Relaxed structures from a DFT study of S on Sb's site at the antiphase boundary on (110) in GaSb (F-43m)

They can include metastable forms, forms that only their symmetry keeps from distorting, and reference structures, such as a clean host or a free molecule. Many lattices were held, and may come from another functional. Learned potentials proposed many of the starting structures, and made any amorphous part.

A periodic cell with the fault and a point defect at one site (64 Ga, 1 S and 63 Sb atoms, charge +1), relaxed in r2SCAN:
128
Lattice="8.673 -6.1327 0 8.673 6.1327 0 0 0 34.7238" pbc="T T T"
Ga 6.495 -3.036 1.073
Ga 10.842 -3.016 1.104
Sb 4.341 -1.487 1.068
Sb 8.667 -1.5 1.074
Sb 13.018 -1.5 1.075
Ga 6.516 3.097 1.072
Ga 10.842 3.115 1.066
Sb 8.671 4.646 1.067
Ga 8.653 -6.083 3.226
Ga 8.697 0.016 3.243
Ga 12.987 0.016 3.243
Ga 4.358 0.051 3.227
Sb 10.842 1.575 3.238
Sb 6.475 -4.555 3.262
Sb 10.841 -4.582 3.282
Sb 6.536 1.578 3.262
Ga 6.481 -2.971 5.401
Sb 8.684 -1.502 5.446
Sb 12.998 -1.502 5.446
Sb 4.303 -1.427 5.422
Ga 10.841 3.138 5.378
Ga 6.528 3.162 5.401
Sb 8.706 4.706 5.423
Ga 10.841 -3.073 5.469
Sb 6.545 -4.61 7.492
S 10.839 -4.571 7.532
Sb 6.462 1.524 7.492
Sb 10.84 1.51 7.488
Ga 0.105 0.017 7.678
Ga 4.232 0.015 7.678
Ga 8.653 -0.041 7.667
Ga 13.027 -0.042 7.668
Ga 8.655 -1.487 9.608
Ga 13.022 -1.488 9.609
Sb 10.838 -3.088 9.728
Ga 4.26 -1.423 9.666
Ga 8.745 4.711 9.664
Sb 6.455 -2.982 9.799
Sb 10.839 3.085 9.841
Sb 6.55 3.151 9.8
Sb 8.69 -0.09 11.896
Sb 12.988 -0.09 11.896
Sb 4.356 -0.043 11.925
Ga 2.167 1.439 11.904
Ga 6.539 1.484 11.907
Ga 15.141 1.484 11.906
Sb 8.65 6.09 11.924
Ga 10.839 1.454 11.954
Sb 10.841 -3.102 14.046
Sb 6.495 -3.124 14.081
Ga 4.342 -1.576 14.102
Ga 8.662 -1.586 14.088
Ga 13.019 -1.585 14.09
Sb 6.513 3.009 14.082
Sb 10.84 3.029 14.086
Ga 8.666 4.556 14.101
Ga 2.168 1.481 16.231
Sb 8.674 -0.055 16.255
Sb 13.008 -0.054 16.257
Sb 4.337 -0.05 16.264
Ga 6.508 1.478 16.26
Ga 10.841 1.483 16.257
Ga 15.175 1.478 16.26
Sb 8.673 6.084 16.263
Sb 6.504 -3.119 18.423
Sb 10.842 -3.121 18.407
Ga 4.335 -1.588 18.435
Ga 8.674 -1.589 18.429
Ga 13.009 -1.589 18.43
Sb 6.506 3.014 18.423
Sb 10.841 3.01 18.426
Ga 8.675 4.544 18.434
Sb 4.337 -0.052 20.599
Sb 8.673 -0.054 20.595
Sb 13.01 -0.054 20.597
Ga 2.168 1.479 20.588
Ga 6.507 1.481 20.596
Ga 10.841 1.478 20.6
Ga 15.177 1.48 20.596
Sb 8.673 6.081 20.598
Sb 6.504 -3.139 22.775
Sb 10.842 -3.139 22.77
Ga 4.336 -1.612 22.754
Ga 8.673 -1.613 22.751
Ga 13.01 -1.613 22.752
Sb 6.506 2.994 22.775
Sb 10.842 2.994 22.776
Ga 8.674 4.521 22.752
Sb 8.673 -6.104 24.858
Sb 4.337 0.029 24.859
Sb 8.674 0.027 24.858
Sb 13.009 0.027 24.858
Ga 6.504 -4.553 25.042
Ga 10.841 -4.553 25.041
Ga 6.506 1.58 25.042
Ga 10.841 1.579 25.042
Ga 6.504 -3.125 27.013
Ga 10.842 -3.125 27.016
Ga 6.506 3.007 27.012
Ga 10.842 3.008 27.012
Sb 4.336 -1.572 27.197
Sb 8.673 -1.575 27.195
Sb 13.011 -1.574 27.197
Sb 8.674 4.559 27.195
Ga 8.674 -6.066 29.301
Sb 6.505 -4.54 29.279
Sb 10.841 -4.539 29.287
Ga 4.337 0.068 29.302
Ga 8.674 0.065 29.302
Ga 13.009 0.066 29.303
Sb 6.506 1.593 29.28
Sb 10.841 1.592 29.277
Ga 6.503 -3.025 31.456
Ga 10.842 -3.027 31.472
Sb 4.335 -1.493 31.456
Sb 8.674 -1.496 31.458
Sb 13.01 -1.495 31.459
Ga 6.507 3.108 31.456
Ga 10.842 3.104 31.454
Sb 8.676 4.64 31.455
Ga 8.673 -6.088 33.618
Sb 6.503 -4.56 33.629
Ga 4.338 0.045 33.619
Ga 8.675 0.039 33.622
Ga 13.01 0.04 33.624
Sb 6.508 1.573 33.628
Sb 10.842 1.574 33.631
Sb 10.842 -4.557 33.656

A periodic cell with the fault and a point defect at one site (64 Ga, 1 S and 63 Sb atoms, charge +1), relaxed in r2SCAN:
128
Lattice="8.673 -6.1327 0 8.673 6.1327 0 0 0 34.7238" pbc="T T T"
Ga 6.486 -3.004 1.066
Ga 10.856 -3.004 1.066
Sb 4.305 -1.48 1.097
Sb 8.671 -1.499 1.12
Sb 13.037 -1.48 1.096
Ga 6.526 3.091 1.081
Ga 10.815 3.092 1.081
Sb 8.67 4.649 1.068
Ga 8.671 -6.094 3.232
Sb 6.543 -4.509 3.249
Sb 10.799 -4.51 3.249
Ga 8.672 -0.019 3.331
Ga 4.312 0.079 3.252
Ga 13.031 0.079 3.252
Sb 6.514 1.554 3.28
Sb 10.83 1.555 3.279
Ga 6.593 -2.919 5.387
Ga 10.754 -2.922 5.387
S 8.674 -1.475 5.391
Sb 4.375 -1.431 5.418
Sb 12.97 -1.431 5.418
Ga 6.481 3.149 5.393
Ga 10.863 3.15 5.392
Sb 8.672 4.677 5.417
Sb 6.549 -4.58 7.483
Sb 10.796 -4.581 7.484
Sb 6.506 1.483 7.458
Sb 10.841 1.484 7.458
Ga 8.673 -0.131 7.588
Ga 4.309 -0.013 7.668
Ga 13.036 -0.012 7.668
Ga 8.672 6.078 7.687
Ga 4.299 -1.459 9.636
Ga 8.673 -1.531 9.607
Ga 13.047 -1.458 9.636
Ga 8.672 4.656 9.656
Sb 6.477 -3.016 9.833
Sb 10.869 -3.016 9.834
Sb 6.522 3.082 9.812
Sb 10.822 3.082 9.812
Sb 4.329 -0.072 11.911
Sb 8.673 -0.063 11.853
Sb 13.016 -0.071 11.911
Ga 2.172 1.466 11.946
Ga 6.501 1.455 11.931
Ga 10.845 1.456 11.932
Ga 15.174 1.466 11.947
Sb 8.673 6.075 11.909
Sb 6.505 -3.109 14.089
Sb 10.84 -3.11 14.089
Ga 4.332 -1.584 14.097
Ga 8.673 -1.576 14.057
Ga 13.013 -1.584 14.097
Sb 6.507 3.015 14.081
Sb 10.838 3.015 14.082
Ga 8.672 4.553 14.092
Sb 8.672 -0.053 16.238
Sb 4.334 -0.049 16.259
Sb 13.01 -0.049 16.26
Ga 2.165 1.482 16.262
Ga 6.506 1.48 16.257
Ga 10.839 1.48 16.257
Ga 15.179 1.482 16.262
Sb 8.672 6.08 16.261
Sb 6.503 -3.116 18.426
Sb 10.841 -3.116 18.426
Ga 4.334 -1.584 18.432
Ga 8.672 -1.586 18.419
Ga 13.01 -1.585 18.432
Sb 6.504 3.014 18.424
Sb 10.84 3.014 18.424
Ga 8.672 4.546 18.433
Sb 4.334 -0.049 20.6
Sb 8.672 -0.05 20.592
Sb 13.009 -0.049 20.6
Ga 2.166 1.484 20.599
Ga 6.504 1.483 20.598
Ga 10.84 1.483 20.598
Ga 15.177 1.484 20.599
Sb 8.671 6.084 20.599
Sb 6.503 -3.133 22.777
Sb 10.839 -3.133 22.777
Ga 4.334 -1.608 22.754
Ga 8.671 -1.606 22.752
Ga 13.009 -1.608 22.754
Sb 6.504 2.998 22.777
Sb 10.839 2.998 22.777
Ga 8.671 4.525 22.753
Sb 8.671 -6.098 24.86
Sb 4.333 0.034 24.861
Sb 8.671 0.034 24.865
Sb 13.008 0.034 24.862
Ga 6.503 -4.546 25.043
Ga 10.839 -4.546 25.043
Ga 6.502 1.585 25.044
Ga 10.84 1.585 25.044
Ga 6.502 -3.116 27.013
Ga 10.839 -3.117 27.013
Ga 6.502 3.014 27.014
Ga 10.84 3.014 27.014
Sb 4.334 -1.565 27.202
Sb 8.671 -1.566 27.208
Sb 13.008 -1.565 27.202
Sb 8.671 4.566 27.198
Ga 8.67 -6.06 29.302
Sb 6.505 -4.529 29.282
Sb 10.836 -4.53 29.282
Ga 4.332 0.078 29.305
Ga 8.671 0.072 29.321
Ga 13.009 0.078 29.305
Sb 6.504 1.6 29.285
Sb 10.838 1.6 29.285
Ga 6.502 -3.014 31.457
Ga 10.839 -3.015 31.457
Sb 4.331 -1.485 31.461
Sb 8.671 -1.483 31.49
Sb 13.01 -1.486 31.461
Ga 6.503 3.112 31.461
Ga 10.838 3.112 31.461
Sb 8.67 4.648 31.463
Ga 8.67 -6.074 33.622
Sb 6.499 -4.543 33.631
Sb 10.842 -4.543 33.632
Ga 4.323 0.038 33.631
Ga 13.018 0.038 33.631
Sb 6.494 1.574 33.638
Sb 10.847 1.574 33.638
Ga 8.671 0.06 33.662

A periodic cell with the fault and a point defect at one site (64 Ga, 1 S and 63 Sb atoms, charge +1), relaxed in r2SCAN:
128
Lattice="8.673 -6.1327 0 8.673 6.1327 0 0 0 34.7238" pbc="T T T"
Ga 6.485 -2.988 1.086
Sb 8.687 -1.514 1.105
Sb 13.007 -1.514 1.105
Sb 4.302 -1.44 1.075
Ga 6.538 3.147 1.086
Ga 10.848 3.108 1.067
Sb 8.721 4.693 1.076
Ga 10.847 -3.084 1.164
Ga 8.763 -6.016 3.236
Sb 6.544 -4.524 3.24
S 10.848 -4.543 3.239
Ga 8.659 0.048 3.236
Ga 13.035 0.049 3.237
Ga 4.257 0.117 3.235
Sb 6.478 1.61 3.239
Sb 10.847 1.585 3.237
Ga 10.847 -3.066 5.301
Ga 6.485 -2.956 5.371
Sb 8.691 -1.494 5.379
Sb 13.002 -1.495 5.379
Sb 4.299 -1.418 5.406
Ga 10.846 3.133 5.391
Ga 6.535 3.177 5.372
Sb 8.721 4.715 5.406
Sb 2.172 1.468 7.456
Sb 6.538 1.515 7.465
Sb 10.846 1.504 7.493
Sb 15.152 1.516 7.465
Ga 8.697 -0.072 7.67
Ga 12.994 -0.072 7.67
Ga 4.365 -0.037 7.687
Ga 8.652 6.095 7.686
Ga 8.668 -1.486 9.645
Ga 13.021 -1.486 9.646
Ga 4.349 -1.471 9.656
Ga 8.668 4.662 9.656
Sb 6.501 -3.041 9.823
Sb 10.845 -3.028 9.787
Sb 6.516 3.092 9.823
Sb 10.845 3.116 9.823
Sb 4.341 -0.063 11.915
Sb 8.68 -0.069 11.906
Sb 13.01 -0.069 11.906
Ga 2.172 1.463 11.917
Ga 6.512 1.458 11.941
Ga 10.845 1.466 11.934
Ga 15.177 1.458 11.94
Sb 8.676 6.07 11.915
Sb 6.507 -3.112 14.087
Sb 10.845 -3.114 14.074
Ga 4.338 -1.581 14.098
Ga 8.678 -1.581 14.091
Ga 13.011 -1.581 14.093
Sb 6.509 3.021 14.087
Sb 10.845 3.017 14.089
Ga 8.678 4.552 14.096
Sb 8.676 -0.051 16.26
Sb 13.012 -0.051 16.261
Sb 4.339 -0.049 16.263
Ga 2.171 1.482 16.254
Ga 6.508 1.483 16.26
Ga 10.844 1.48 16.262
Ga 15.18 1.483 16.26
Sb 8.675 6.084 16.262
Sb 6.506 -3.116 18.428
Sb 10.843 -3.117 18.425
Ga 4.338 -1.584 18.434
Ga 8.675 -1.585 18.431
Ga 13.012 -1.585 18.433
Sb 6.507 3.016 18.428
Sb 10.843 3.016 18.428
Ga 8.675 4.548 18.432
Sb 4.339 -0.047 20.602
Sb 8.676 -0.049 20.601
Sb 13.011 -0.049 20.602
Ga 2.17 1.486 20.6
Ga 6.508 1.484 20.599
Ga 10.843 1.484 20.599
Ga 15.18 1.485 20.599
Sb 8.675 6.085 20.601
Sb 6.507 -3.133 22.779
Sb 10.844 -3.133 22.785
Ga 4.339 -1.606 22.754
Ga 8.676 -1.607 22.754
Ga 13.013 -1.607 22.755
Sb 6.508 3 22.779
Sb 10.844 3 22.779
Ga 8.676 4.527 22.753
Sb 8.676 -6.097 24.863
Sb 4.34 0.036 24.863
Sb 8.677 0.035 24.863
Sb 13.013 0.034 24.864
Ga 6.507 -4.545 25.044
Ga 6.509 1.588 25.044
Ga 10.845 1.586 25.042
Ga 10.845 -4.547 25.053
Ga 6.506 -3.116 27.014
Ga 10.845 -3.121 27.031
Ga 6.51 3.017 27.014
Ga 10.846 3.014 27.012
Sb 4.339 -1.564 27.201
Sb 8.677 -1.567 27.203
Sb 13.013 -1.566 27.203
Sb 8.679 4.569 27.2
Ga 8.677 -6.056 29.302
Sb 6.507 -4.532 29.284
Sb 10.845 -4.529 29.312
Ga 4.342 0.078 29.302
Ga 8.678 0.072 29.306
Ga 13.013 0.073 29.306
Sb 6.512 1.601 29.283
Sb 10.846 1.602 29.286
Ga 6.499 -3.03 31.465
Ga 10.846 -3.008 31.495
Sb 4.345 -1.478 31.46
Sb 8.67 -1.494 31.465
Sb 13.022 -1.494 31.465
Ga 6.52 3.103 31.464
Ga 10.847 3.123 31.457
Sb 8.675 4.654 31.46
Ga 8.662 -6.07 33.617
Ga 8.703 0.024 33.633
Ga 12.991 0.024 33.633
Ga 4.36 0.064 33.617
Sb 10.847 1.583 33.627
Sb 10.847 -4.565 33.678
Sb 6.479 -4.547 33.654
Sb 6.542 1.586 33.655

A periodic cell with the fault and a point defect at one site (64 Ga, 1 S and 63 Sb atoms, charge +1), relaxed in r2SCAN:
128
Lattice="8.673 -6.1327 0 8.673 6.1327 0 0 0 34.7238" pbc="T T T"
Ga 6.589 -2.946 1.07
Ga 10.756 -2.948 1.069
Sb 4.369 -1.453 1.067
S 8.672 -1.481 1.066
Sb 12.975 -1.452 1.067
Ga 6.482 3.12 1.071
Ga 10.862 3.12 1.07
Sb 8.672 4.654 1.066
Ga 8.672 -0.019 3.145
Ga 8.671 -6.093 3.238
Sb 6.545 -4.506 3.228
Sb 10.798 -4.506 3.229
Ga 4.309 0.08 3.22
Ga 13.035 0.08 3.22
Sb 6.512 1.553 3.201
Sb 10.832 1.553 3.201
Ga 6.484 -2.977 5.395
Ga 10.86 -2.976 5.395
Sb 4.303 -1.457 5.387
Sb 8.672 -1.482 5.364
Sb 13.042 -1.458 5.387
Ga 6.528 3.117 5.379
Ga 10.816 3.117 5.379
Sb 8.672 4.67 5.414
Sb 2.171 1.511 7.491
Sb 6.496 1.494 7.485
Sb 10.848 1.494 7.485
Sb 15.173 1.511 7.49
Ga 8.672 -0.044 7.642
Ga 4.324 -0.061 7.674
Ga 13.019 -0.061 7.674
Ga 8.671 6.093 7.68
Ga 8.672 -1.482 9.621
Ga 8.672 4.658 9.648
Ga 4.332 -1.479 9.65
Ga 13.012 -1.479 9.65
Sb 6.502 -3.027 9.83
Sb 10.842 -3.027 9.83
Sb 6.505 3.101 9.823
Sb 10.838 3.101 9.823
Sb 4.335 -0.064 11.911
Sb 8.672 -0.067 11.891
Sb 13.01 -0.064 11.911
Ga 2.166 1.462 11.94
Ga 6.505 1.461 11.936
Ga 10.839 1.461 11.936
Ga 15.178 1.462 11.94
Sb 8.672 6.066 11.913
Sb 6.504 -3.112 14.089
Sb 10.84 -3.112 14.089
Ga 4.334 -1.58 14.093
Ga 8.672 -1.58 14.083
Ga 13.009 -1.58 14.093
Sb 6.504 3.018 14.088
Sb 10.84 3.018 14.088
Ga 8.672 4.551 14.094
Sb 8.672 -0.05 16.257
Sb 4.334 -0.049 16.263
Sb 13.009 -0.049 16.262
Ga 2.166 1.483 16.261
Ga 6.504 1.482 16.259
Ga 10.84 1.482 16.26
Ga 15.177 1.483 16.26
Sb 8.672 6.083 16.262
Sb 6.503 -3.115 18.428
Sb 10.84 -3.115 18.428
Ga 4.334 -1.584 18.433
Ga 8.671 -1.583 18.431
Ga 13.009 -1.584 18.433
Sb 6.503 3.016 18.428
Sb 10.839 3.016 18.429
Ga 8.671 4.548 18.432
Sb 4.334 -0.046 20.603
Sb 8.671 -0.047 20.605
Sb 13.008 -0.046 20.602
Ga 2.166 1.487 20.598
Ga 6.503 1.486 20.599
Ga 10.839 1.486 20.599
Ga 15.176 1.487 20.598
Sb 8.671 6.086 20.601
Sb 6.502 -3.13 22.779
Sb 10.839 -3.13 22.779
Ga 4.333 -1.604 22.756
Ga 8.671 -1.604 22.761
Ga 13.009 -1.604 22.756
Sb 6.503 3.001 22.781
Sb 10.838 3.001 22.781
Ga 8.671 4.528 22.752
Sb 8.67 -6.097 24.862
Sb 4.332 0.04 24.865
Sb 8.67 0.034 24.881
Sb 13.009 0.04 24.865
Ga 6.505 -4.542 25.041
Ga 10.836 -4.542 25.041
Ga 6.503 1.588 25.044
Ga 10.838 1.588 25.044
Ga 6.503 -3.112 27.01
Ga 10.839 -3.112 27.01
Ga 6.503 3.016 27.015
Ga 10.838 3.016 27.015
Sb 4.332 -1.564 27.202
Sb 8.671 -1.563 27.229
Sb 13.009 -1.564 27.202
Sb 8.671 4.572 27.204
Ga 8.671 -6.047 29.302
Sb 6.499 -4.521 29.282
Sb 10.843 -4.521 29.282
Ga 4.323 0.065 29.31
Ga 8.671 0.084 29.342
Ga 13.018 0.065 29.31
Sb 6.495 1.594 29.287
Sb 10.846 1.594 29.287
Ga 6.485 -3.003 31.452
Ga 10.857 -3.002 31.452
Sb 4.303 -1.479 31.483
Sb 8.671 -1.499 31.51
Sb 13.039 -1.479 31.483
Ga 6.527 3.09 31.466
Ga 10.815 3.089 31.466
Sb 8.671 4.649 31.454
Ga 8.671 -6.091 33.619
Sb 6.545 -4.505 33.636
Sb 10.798 -4.505 33.634
Ga 4.31 0.082 33.638
Ga 13.033 0.083 33.638
Ga 8.67 -0.017 33.721
Sb 6.512 1.555 33.664
Sb 10.83 1.555 33.664
